Relaxed point defects in ZnSc2O4 (Fd-3m)

Each is one defect in a periodic cell, named by the atoms that it adds and removes. Nearby atoms may have rearranged, and its site needn't be the most stable one. Unless it was free, the lattice is the bulk crystal's, which may come from another functional.

N in place of one O atom (NO47Sc24Zn12, charge +1, atomic moments summing to 1.4 μB), loosely relaxed in r2SCAN:
84
Lattice="-8.7266 -4.3633 4.3633 -4.3633 4.3633 8.7266 -4.3633 8.7266 -4.3633" pbc="T T T"
Sc -4.366 6.536 -2.18
O -6.482 6.606 -2.104
O -10.849 4.264 -0.11
O -4.435 6.631 -0.076
O -6.465 8.656 -0.081
Sc -2.201 2.182 -0.013
Sc -8.747 4.384 0.004
Sc -6.53 6.55 -0.017
O -4.297 2.101 0.08
O -6.637 4.449 0.076
O -8.668 6.492 0.122
Zn -12.106 5.353 0.98
Zn -7.638 1.087 1.085
Zn -7.632 9.826 1.068
O -4.303 0.068 2.101
O -10.983 2.117 2.104
O -2.254 2.102 2.104
O -8.672 4.485 2.119
N -10.968 6.479 2.119
O -6.574 6.476 2.113
Sc -10.888 0.012 2.198
Sc -2.203 -0.01 2.174
Sc -4.356 2.173 2.184
O -13.197 4.264 2.238
Sc -6.538 4.341 2.165
O -4.446 4.284 2.242
Sc -8.575 6.583 2.22
O -8.786 -0.076 2.266
O -6.477 2.252 2.253
O -8.792 8.655 2.273
Zn -5.457 -1.092 3.272
Zn -9.813 3.27 3.272
Zn -5.408 7.652 3.282
O -8.832 -2.124 4.254
O -10.819 -0.075 4.299
Sc -6.557 2.185 4.339
O -4.45 2.252 4.285
O -6.479 4.281 4.275
Sc -13.083 4.386 4.34
O -8.796 6.629 4.291
O -10.814 8.656 4.296
Sc -8.708 -0.026 4.378
O -8.653 2.09 4.433
Sc -4.367 4.361 4.351
O -10.967 4.485 4.414
O -12.965 6.493 4.419
Sc -8.695 8.738 4.392
O -6.602 8.795 4.442
O -8.651 10.833 4.437
O -6.598 0.053 4.49
Sc -10.867 6.584 4.512
Zn -12 1.087 5.447
Zn -7.624 5.442 5.461
Zn -12.021 9.826 5.457
O -13.01 4.448 6.45
O -8.596 0.054 6.488
Sc -8.747 2.187 6.53
O -6.616 2.152 6.471
Sc -10.921 4.341 6.548
O -4.29 4.437 6.455
O -10.974 6.476 6.513
O -8.644 8.796 6.485
Sc -6.499 0.155 6.587
O -10.834 2.252 6.61
O -8.811 4.283 6.606
Sc -13.104 6.549 6.557
O -15.192 6.606 6.605
O -6.478 6.625 6.608
O -13.168 8.655 6.622
Zn -9.813 -1.091 7.628
Zn -5.438 3.307 7.648
Zn -9.805 7.653 7.678
O -8.802 2.252 8.636
O -10.845 4.283 8.639
Sc -10.902 2.172 8.731
Sc -8.736 4.36 8.719
Sc -15.267 6.536 8.722
O -13.163 6.629 8.653
O -10.985 0.067 8.784
O -13.005 2.101 8.789
O -6.631 4.437 8.796
O -10.982 2.102 10.832
Sc -10.913 -0.011 10.884
Sc -13.099 2.181 10.885

N in place of one O atom (NO47Sc24Zn12, atomic moments summing to 0.7 μB), loosely relaxed in r2SCAN:
84
Lattice="-8.7266 -4.3633 4.3633 -4.3633 4.3633 8.7266 -4.3633 8.7266 -4.3633" pbc="T T T"
Sc -4.369 6.541 -2.183
O -6.479 6.615 -2.104
O -10.838 4.269 -0.098
O -4.443 6.62 -0.074
O -6.469 8.655 -0.078
Sc -2.187 2.182 -0.005
Sc -8.734 4.364 0.003
Sc -6.549 6.552 -0.004
O -4.295 2.109 0.076
O -6.623 4.444 0.066
O -8.67 6.473 0.102
Zn -7.636 1.091 1.091
Zn -12.012 5.431 1.074
Zn -7.635 9.817 1.086
O -4.294 0.071 2.109
O -10.986 2.112 2.101
O -2.252 2.107 2.106
O -8.635 4.427 2.107
O -6.609 6.469 2.11
Sc -10.9 0.006 2.186
Sc -2.188 -0.002 2.177
Sc -4.358 2.176 2.185
O -13.185 4.27 2.249
Sc -6.533 4.355 2.168
Sc -8.685 6.539 2.214
N -10.894 6.578 2.192
O -8.796 -0.072 2.256
O -6.466 2.255 2.25
O -4.43 4.285 2.25
O -8.795 8.651 2.26
Zn -5.461 -1.09 3.28
Zn -9.819 3.276 3.267
Zn -5.446 7.639 3.272
O -8.826 -2.111 4.261
O -10.83 -0.072 4.29
O -4.438 2.258 4.288
O -6.466 4.295 4.277
O -8.78 6.621 4.306
O -10.826 8.651 4.292
Sc -8.717 -0.011 4.37
O -6.613 0.089 4.438
O -8.654 2.107 4.433
Sc -6.55 2.192 4.356
Sc -13.082 4.366 4.354
Sc -4.359 4.366 4.359
O -12.984 6.474 4.417
Sc -10.872 6.54 4.401
Sc -8.719 8.73 4.367
O -6.614 8.799 4.439
O -8.653 10.832 4.435
O -10.978 4.428 4.451
Zn -11.995 1.092 5.45
Zn -7.623 5.446 5.462
Zn -12 9.818 5.451
O -8.649 0.09 6.473
O -6.624 2.148 6.463
Sc -8.731 2.192 6.536
O -13.019 4.444 6.464
O -4.288 4.438 6.463
O -10.976 6.47 6.477
Sc -13.091 6.552 6.537
O -8.647 8.8 6.472
Sc -6.535 0.053 6.552
O -10.837 2.256 6.621
O -8.808 4.296 6.621
Sc -10.918 4.356 6.553
O -15.191 6.615 6.608
O -6.472 6.623 6.615
O -13.164 8.655 6.617
Zn -9.807 -1.089 7.626
Zn -5.451 3.285 7.635
Zn -9.814 7.64 7.639
O -8.799 2.258 8.649
O -13.161 6.619 8.644
Sc -10.903 2.176 8.73
O -10.836 4.285 8.656
Sc -8.728 4.366 8.727
Sc -15.27 6.54 8.719
O -10.978 0.071 8.793
O -13.01 2.109 8.792
O -6.624 4.438 8.799
O -10.981 2.106 10.834
Sc -10.91 -0.002 10.9
Sc -13.091 2.182 10.899

N in place of one O atom (NO103Sc52Zn26, charge -1), relaxed in r2SCAN:
182
Lattice="13.09 4.3633 0 4.3633 0 13.09 0 -13.09 4.3633" pbc="T T T"
Sc 6.546 2.18 0.012
Zn 9.816 1.086 1.096
O 2.104 -2.256 2.101
O 10.834 -2.256 2.105
O 4.461 0.042 2.094
O 13.162 0.072 2.104
Sc 2.181 -4.361 2.18
Sc 8.727 -2.183 2.184
Sc 6.546 0.01 2.18
Sc 13.086 2.185 2.178
O 4.29 -4.435 2.254
O 6.626 -2.112 2.257
O 8.662 -0.081 2.261
O 10.975 2.251 2.257
Zn 7.627 -5.453 3.274
Zn 3.272 -1.079 3.261
Zn 11.996 -1.088 3.273
O 6.619 -8.798 4.289
O 4.291 -6.464 4.287
O 12.996 -6.467 4.268
O 2.257 -4.427 4.282
O 10.974 -4.434 4.281
O 8.654 -2.107 4.292
O 6.623 -0.076 4.291
O 13.007 2.247 4.287
O 4.46 -10.996 4.405
Sc 8.722 -8.725 4.366
O 10.828 -8.651 4.435
O 2.097 -8.631 4.405
O 8.796 -6.617 4.436
Sc 2.181 -6.544 4.374
Sc 10.911 -6.544 4.361
Sc 4.361 -4.359 4.362
Sc 13.089 -4.364 4.361
O 6.47 -4.286 4.439
O 4.439 -2.253 4.437
Sc 6.543 -2.178 4.361
O 13.16 -2.247 4.434
Sc 8.725 0 4.366
O 10.832 0.074 4.441
O 8.799 2.105 4.441
Sc 10.905 2.182 4.364
O 2.098 0.041 4.455
Zn 1.143 -11.949 5.502
Zn 5.451 -7.63 5.463
Zn 9.829 -3.265 5.454
Zn 5.451 1.092 5.453
Zn 14.177 1.092 5.451
O 6.503 -10.991 6.464
Sc 4.313 -10.916 6.537
Sc 2.176 -8.78 6.536
Sc 10.909 -8.727 6.543
O 8.797 -8.648 6.47
O 2.101 -6.588 6.463
O 10.832 -6.619 6.468
Sc 8.728 -6.542 6.543
Sc 6.544 -4.358 6.547
O 4.439 -4.287 6.47
O 13.133 -4.267 6.459
O 6.469 -2.253 6.471
Sc 4.357 -2.18 6.543
Sc 13.104 -2.18 6.544
Sc 10.91 0.002 6.548
O 8.801 0.075 6.474
O 10.832 2.11 6.472
N 2.26 -10.833 6.619
O 4.308 -8.783 6.619
O 12.995 -8.82 6.618
O 6.624 -6.461 6.62
O 8.654 -4.433 6.618
O 2.254 -2.112 6.624
O 10.981 -2.098 6.62
O 4.29 -0.077 6.622
O 13.011 -0.063 6.623
Zn 7.629 -9.821 7.632
Zn 3.268 -5.462 7.634
Zn 12.017 -5.463 7.63
Zn 7.636 -1.09 7.638
Sc 2.178 -10.918 8.672
O 4.308 -10.834 8.668
O 2.26 -8.786 8.666
O 10.974 -8.805 8.653
Sc 4.355 -8.738 8.713
Sc 13.091 -8.729 8.721
Sc 6.541 -6.546 8.725
O 8.653 -6.469 8.651
O 6.62 -4.434 8.653
Sc 8.729 -4.365 8.724
Sc 10.912 -2.185 8.722
O 4.287 -2.107 8.651
O 13.014 -2.103 8.654
O 10.982 -0.074 8.655
Sc 4.36 0.003 8.725
Sc 13.09 0.002 8.727
Sc 15.269 2.184 8.726
O 6.477 -8.647 8.803
O 4.441 -6.614 8.803
O 13.135 -6.631 8.82
O 10.835 -4.291 8.798
O 8.802 -2.258 8.797
O 6.47 0.073 8.797
O 15.196 0.075 8.804
O 13.163 2.109 8.803
Zn 9.818 -7.636 9.815
Zn 5.447 -3.27 9.817
Zn 14.186 -3.281 9.807
Zn 9.82 1.093 9.822
O 13.159 -8.658 10.838
O 4.442 -8.649 10.836
O 6.469 -6.62 10.834
O 8.799 -4.295 10.831
O 10.833 -2.262 10.831
O 4.435 0.074 10.829
O 13.164 0.076 10.834
O 15.199 2.109 10.835
Sc 8.726 -10.907 10.909
Sc 6.542 -8.729 10.903
Sc 15.27 -8.716 10.906
O 15.189 -6.627 10.861
Sc 4.359 -6.55 10.903
Sc 13.101 -6.548 10.906
Sc 10.909 -4.372 10.903
Sc 8.726 -2.187 10.905
Sc 6.544 -0.002 10.91
Sc 15.271 0.002 10.908
Sc 13.09 2.184 10.912
O 6.623 -10.835 10.986
O 8.653 -8.8 10.985
O 10.978 -6.474 10.988
O 4.288 -4.439 10.982
O 13.012 -4.436 10.984
O 6.619 -2.113 10.974
O 15.343 -2.105 10.983
O 8.655 -0.083 10.972
O 10.988 2.257 10.98
Zn 3.269 -9.82 11.984
Zn 11.998 -9.815 12
Zn 7.63 -5.46 12.001
Zn 12 -1.099 11.991
Zn 16.362 3.282 12.002
O 8.653 -10.834 13.017
O 6.62 -8.801 13.015
O 15.344 -8.804 13.024
O 4.288 -6.472 13.014
O 13.008 -6.47 13.024
O 10.98 -4.438 13.013
O 8.654 -2.118 13.008
O 6.623 -0.094 12.994
O 15.345 -0.076 13.015
O 13.025 2.258 13.014
Sc 6.543 -10.909 13.091
Sc 8.724 -8.727 13.092
Sc 10.907 -6.546 13.09
Sc 4.363 -4.366 13.089
Sc 13.088 -4.365 13.088
Sc 6.543 -2.178 13.086
Sc 15.271 -2.184 13.088
Sc 8.727 -0.003 13.087
O 4.438 -10.981 13.16
O 10.832 -8.653 13.167
O 8.798 -6.62 13.165
O 6.468 -4.292 13.161
O 15.194 -4.288 13.16
O 4.433 -2.261 13.158
O 13.163 -2.257 13.165
O 10.844 0.067 13.159
Zn 5.456 -7.636 14.181
Zn 14.174 -7.635 14.184
Zn 9.823 -3.27 14.178
O 6.47 -10.984 15.195
O 8.798 -8.652 15.198
O 10.83 -6.619 15.198
O 13.16 -4.291 15.196
Sc 4.362 -10.907 15.273
O 4.283 -8.797 15.336
O 13.012 -8.799 15.348
Sc 10.902 -8.729 15.277
O 6.618 -6.464 15.341
Sc 8.721 -6.546 15.274
O 15.339 -6.47 15.34
Sc 15.27 -4.364 15.267
Zn 7.632 -9.826 16.381
